Relaxed structures: Fm-3m BaF2(111) on Pnma SrV2O6(100)

6 cells of BaF2(111) on 2 of SrV2O6(100), with [1-21] along [010]; the film is strained by −3.3% and −4.0% in the plane and +3.4% along its normal. The learned potential PET-MAD placed the film on the substrate, for up to three pairs of terminations. DFT then relaxed up to 6 Å on each side of the interface, with the rest of the substrate held and the rest of the film rigid, and the same atoms of each slab alone.

The interface (36 Ba, 72 F, 96 O, 16 Sr and 32 V atoms), relaxed in r2SCAN+rVV10:
252
Lattice="7.2916 0 0 0 12.5364 0 0 0 57.6" pbc="T T F"
O 2.731 7.79 6.739
O 6.376 7.79 6.739
V 2.733 8.053 8.288
V 6.379 8.053 8.288
O 2.732 9.717 8.582
O 6.378 9.717 8.582
O 0.909 7.604 8.714
O 4.555 7.604 8.714
O 2.734 0.281 9.353
O 6.38 0.281 9.353
Sr 0.91 11.001 9.677
Sr 4.555 11.001 9.677
O 2.733 7.029 10.167
O 6.379 7.029 10.167
O 2.738 2.771 10.376
O 6.384 2.771 10.376
V 0.913 7.399 10.629
V 4.559 7.399 10.629
V 2.734 1.184 10.744
V 6.38 1.184 10.744
O 0.915 8.892 11.224
O 4.561 8.892 11.224
O 0.911 0.877 11.267
O 4.557 0.877 11.267
O 2.733 11.16 11.513
O 6.379 11.16 11.513
O 0.912 6.295 11.949
O 4.558 6.295 11.949
Sr 2.733 4.689 11.987
Sr 6.379 4.689 11.987
O 2.733 1.16 12.822
O 6.379 1.16 12.822
O 0.911 3.212 12.919
O 4.557 3.212 12.919
V 2.734 10.917 13.145
V 6.379 10.917 13.145
V 0.909 1.587 13.181
V 4.555 1.587 13.181
O 2.735 9.302 13.467
O 6.381 9.302 13.467
O 0.912 11.394 13.473
O 4.557 11.394 13.473
O 2.734 5.989 14.144
O 6.38 5.989 14.144
Sr 0.911 7.787 14.415
Sr 4.557 7.787 14.415
O 0.911 1.328 14.83
O 4.557 1.328 14.83
O 2.734 11.711 15.025
O 6.38 11.711 15.025
O 2.734 3.578 15.244
O 6.38 3.578 15.244
V 0.911 11.422 15.507
V 4.557 11.422 15.507
V 2.734 5.154 15.616
V 6.38 5.154 15.616
O 0.911 9.846 15.879
O 4.557 9.846 15.879
O 0.911 5.443 16.097
O 4.557 5.443 16.097
O 2.734 7.596 16.293
O 6.38 7.596 16.293
Sr 2.734 1.518 16.708
Sr 6.38 1.518 16.708
O 0.911 12.257 16.979
O 4.557 12.257 16.979
O 0.911 3.062 17.713
O 4.557 3.062 17.713
O 2.734 5.152 17.664
O 6.38 5.152 17.664
V 2.734 7.85 17.946
V 6.38 7.85 17.946
V 0.911 4.686 18.008
V 4.557 4.686 18.008
O 2.734 9.475 18.241
O 6.38 9.475 18.241
O 0.911 7.384 18.291
O 4.557 7.384 18.291
O 2.734 0.279 18.975
O 6.38 0.279 18.975
Sr 0.911 11.018 19.247
Sr 4.557 11.018 19.247
O 0.911 4.941 19.661
O 4.557 4.941 19.661
O 2.734 7.093 19.857
O 6.38 7.093 19.857
O 2.734 2.69 20.075
O 6.38 2.69 20.075
V 0.911 7.383 20.338
V 4.557 7.383 20.338
V 2.734 1.114 20.448
V 6.38 1.114 20.448
O 0.911 8.958 20.71
O 4.557 8.958 20.71
O 0.911 0.825 20.929
O 4.557 0.825 20.929
O 2.734 11.209 21.125
O 6.38 11.209 21.125
Sr 2.734 4.75 21.539
Sr 6.38 4.75 21.539
O 0.911 6.547 21.811
O 4.557 6.547 21.811
O 2.735 1.123 22.492
O 6.379 1.125 22.487
O 0.913 3.22 22.49
O 4.555 3.22 22.488
V 0.91 1.607 22.827
V 4.558 1.608 22.826
V 2.732 10.979 22.777
V 6.381 10.975 22.777
O 6.388 9.348 23.041
O 2.722 9.352 23.044
O 0.912 11.422 23.13
O 4.556 11.408 23.13
O 6.363 6.253 23.949
Sr 4.554 7.887 23.933
O 2.742 6.252 23.952
Sr 0.908 7.865 23.953
O 0.902 1.389 24.465
O 4.566 1.389 24.466
O 2.736 3.642 24.678
O 6.37 3.637 24.653
O 2.735 11.687 24.706
O 6.379 11.677 24.697
V 6.379 5.129 25.247
V 0.908 11.375 25.22
V 4.56 11.371 25.221
V 2.722 5.14 25.258
O 0.911 9.784 25.564
O 4.558 9.781 25.566
O 0.903 5.52 25.705
O 4.553 5.523 25.742
Sr 2.744 1.501 26.316
Sr 6.37 1.535 26.377
O 0.901 12.261 26.62
O 4.569 12.257 26.622
O 6.388 4.923 27.144
O 2.711 4.988 27.165
O 0.939 2.847 27.328
O 4.525 2.892 27.418
V 0.906 4.509 27.583
V 4.544 4.573 27.568
O 0.879 4.801 29.136
O 4.576 5.063 29.071
F 6.474 1.916 30.412
F 2.817 12.434 30.461
F 2.829 8.243 30.577
F 6.467 10.329 30.555
F 2.861 3.962 30.814
F 6.495 6.208 30.799
Ba 1.588 1.942 31.55
Ba 1.6 10.323 31.508
Ba 5.238 12.409 31.505
Ba 5.3 4.041 31.575
Ba 1.644 6.129 31.569
Ba 5.247 8.245 31.566
F 4.043 1.912 32.535
F 0.408 8.271 32.542
F 4.008 10.358 32.518
F 0.358 12.393 32.514
F 0.408 4.014 32.57
F 4.061 6.146 32.569
F 1.612 1.939 34.22
F 5.263 4.038 34.249
F 1.614 6.141 34.242
F 5.257 8.248 34.228
F 1.617 10.331 34.205
F 5.263 12.402 34.205
Ba 4.038 1.954 35.217
Ba 0.399 4.047 35.23
Ba 4.044 6.139 35.226
Ba 0.396 8.233 35.215
Ba 4.033 10.325 35.218
Ba 0.386 12.402 35.218
F 6.463 1.96 36.202
F 2.817 4.049 36.202
F 6.463 6.139 36.202
F 2.817 8.228 36.202
F 6.463 10.318 36.202
F 2.817 12.407 36.202
F 4.043 1.962 37.929
F 0.397 4.051 37.929
F 4.043 6.14 37.929
F 0.397 8.23 37.929
F 4.043 10.319 37.929
F 0.397 12.409 37.929
Ba 6.468 1.961 38.903
Ba 2.822 4.051 38.903
Ba 6.468 6.14 38.903
Ba 2.822 8.229 38.903
Ba 6.468 10.319 38.903
Ba 2.822 12.408 38.903
F 1.602 1.96 39.876
F 5.248 4.049 39.876
F 1.602 6.139 39.876
F 5.248 8.228 39.876
F 1.602 10.318 39.876
F 5.248 12.407 39.876
F 6.473 1.962 41.603
F 2.828 4.051 41.603
F 6.473 6.14 41.603
F 2.828 8.23 41.603
F 6.473 10.319 41.603
F 2.828 12.409 41.603
Ba 1.607 1.961 42.577
Ba 5.253 4.051 42.577
Ba 1.607 6.14 42.577
Ba 5.253 8.229 42.577
Ba 1.607 10.319 42.577
Ba 5.253 12.408 42.577
F 4.032 1.96 43.549
F 0.387 4.049 43.549
F 4.032 6.139 43.549
F 0.387 8.228 43.549
F 4.032 10.318 43.549
F 0.387 12.407 43.549
F 1.612 1.962 45.277
F 5.258 4.051 45.277
F 1.612 6.14 45.277
F 5.258 8.23 45.277
F 1.612 10.319 45.277
F 5.258 12.409 45.277
Ba 4.035 1.961 46.26
Ba 0.389 4.05 46.26
Ba 4.035 6.139 46.26
Ba 0.389 8.229 46.26
Ba 4.035 10.318 46.26
Ba 0.389 12.408 46.26
F 6.461 1.961 47.246
F 2.815 4.05 47.246
F 6.461 6.14 47.246
F 2.815 8.229 47.246
F 6.461 10.319 47.246
F 2.815 12.408 47.246
F 4.039 1.958 48.94
F 0.393 4.047 48.94
F 4.039 6.136 48.94
F 0.393 8.226 48.94
F 4.039 10.315 48.94
F 0.393 12.405 48.94
Ba 6.463 1.957 49.931
Ba 2.817 4.046 49.931
Ba 6.463 6.136 49.931
Ba 2.817 8.225 49.931
Ba 6.463 10.315 49.931
Ba 2.817 12.404 49.931
F 1.599 1.958 50.866
F 5.245 4.047 50.866
F 1.599 6.137 50.866
F 5.245 8.226 50.866
F 1.599 10.315 50.866
F 5.245 12.405 50.866

The strained slab of Fm-3m BaF2(111) alone (36 Ba and 72 F atoms), relaxed in r2SCAN+rVV10:
108
Lattice="7.2916 0 0 0 12.5364 0 0 0 33.6" pbc="T T F"
F 6.466 1.965 6.673
F 2.819 4.055 6.674
F 6.465 6.143 6.676
F 2.818 8.233 6.676
F 6.466 10.321 6.675
F 2.819 12.412 6.676
Ba 1.597 1.962 7.609
Ba 5.243 4.052 7.609
Ba 1.599 6.141 7.611
Ba 5.244 8.229 7.612
Ba 1.598 10.32 7.609
Ba 5.243 12.409 7.61
F 4.024 1.963 8.602
F 0.378 4.051 8.603
F 4.025 6.14 8.603
F 0.379 8.23 8.603
F 4.023 10.319 8.602
F 0.378 12.41 8.601
F 1.604 1.963 10.294
F 5.249 4.052 10.295
F 1.605 6.142 10.294
F 5.25 8.232 10.294
F 1.604 10.321 10.294
F 5.251 12.412 10.294
Ba 4.027 1.962 11.281
Ba 0.383 4.051 11.28
Ba 4.028 6.14 11.283
Ba 0.382 8.23 11.282
Ba 4.027 10.319 11.279
Ba 0.382 12.408 11.283
F 6.454 1.963 12.263
F 2.808 4.052 12.263
F 6.454 6.142 12.263
F 2.808 8.231 12.263
F 6.454 10.32 12.263
F 2.808 12.41 12.263
F 4.034 1.964 13.99
F 0.388 4.054 13.99
F 4.034 6.143 13.99
F 0.388 8.233 13.99
F 4.034 10.322 13.99
F 0.388 12.412 13.99
Ba 6.459 1.964 14.964
Ba 2.813 4.053 14.964
Ba 6.459 6.143 14.964
Ba 2.813 8.232 14.964
Ba 6.459 10.322 14.964
Ba 2.813 12.411 14.964
F 1.593 1.963 15.936
F 5.238 4.052 15.936
F 1.593 6.142 15.936
F 5.238 8.231 15.936
F 1.593 10.32 15.936
F 5.238 12.41 15.936
F 6.464 1.964 17.664
F 2.818 4.054 17.664
F 6.464 6.143 17.664
F 2.818 8.233 17.664
F 6.464 10.322 17.664
F 2.818 12.412 17.664
Ba 1.598 1.964 18.637
Ba 5.244 4.053 18.637
Ba 1.598 6.143 18.637
Ba 5.244 8.232 18.637
Ba 1.598 10.322 18.637
Ba 5.244 12.411 18.637
F 4.023 1.963 19.61
F 0.377 4.052 19.61
F 4.023 6.142 19.61
F 0.377 8.231 19.61
F 4.023 10.32 19.61
F 0.377 12.41 19.61
F 1.603 1.964 21.337
F 5.249 4.054 21.337
F 1.603 6.143 21.337
F 5.249 8.233 21.337
F 1.603 10.322 21.337
F 5.249 12.412 21.337
Ba 4.025 1.964 22.32
Ba 0.38 4.053 22.32
Ba 4.025 6.143 22.32
Ba 0.38 8.232 22.32
Ba 4.025 10.321 22.32
Ba 0.38 12.411 22.32
F 6.451 1.964 23.307
F 2.806 4.053 23.307
F 6.451 6.143 23.307
F 2.806 8.232 23.307
F 6.451 10.322 23.307
F 2.806 12.411 23.307
F 4.03 1.961 25
F 0.384 4.05 25
F 4.03 6.139 25
F 0.384 8.229 25
F 4.03 10.318 25
F 0.384 12.408 25
Ba 6.454 1.96 25.992
Ba 2.808 4.05 25.992
Ba 6.454 6.139 25.992
Ba 2.808 8.228 25.992
Ba 6.454 10.318 25.992
Ba 2.808 12.407 25.992
F 1.589 1.961 26.927
F 5.235 4.05 26.927
F 1.589 6.14 26.927
F 5.235 8.229 26.927
F 1.589 10.318 26.927
F 5.235 12.408 26.927
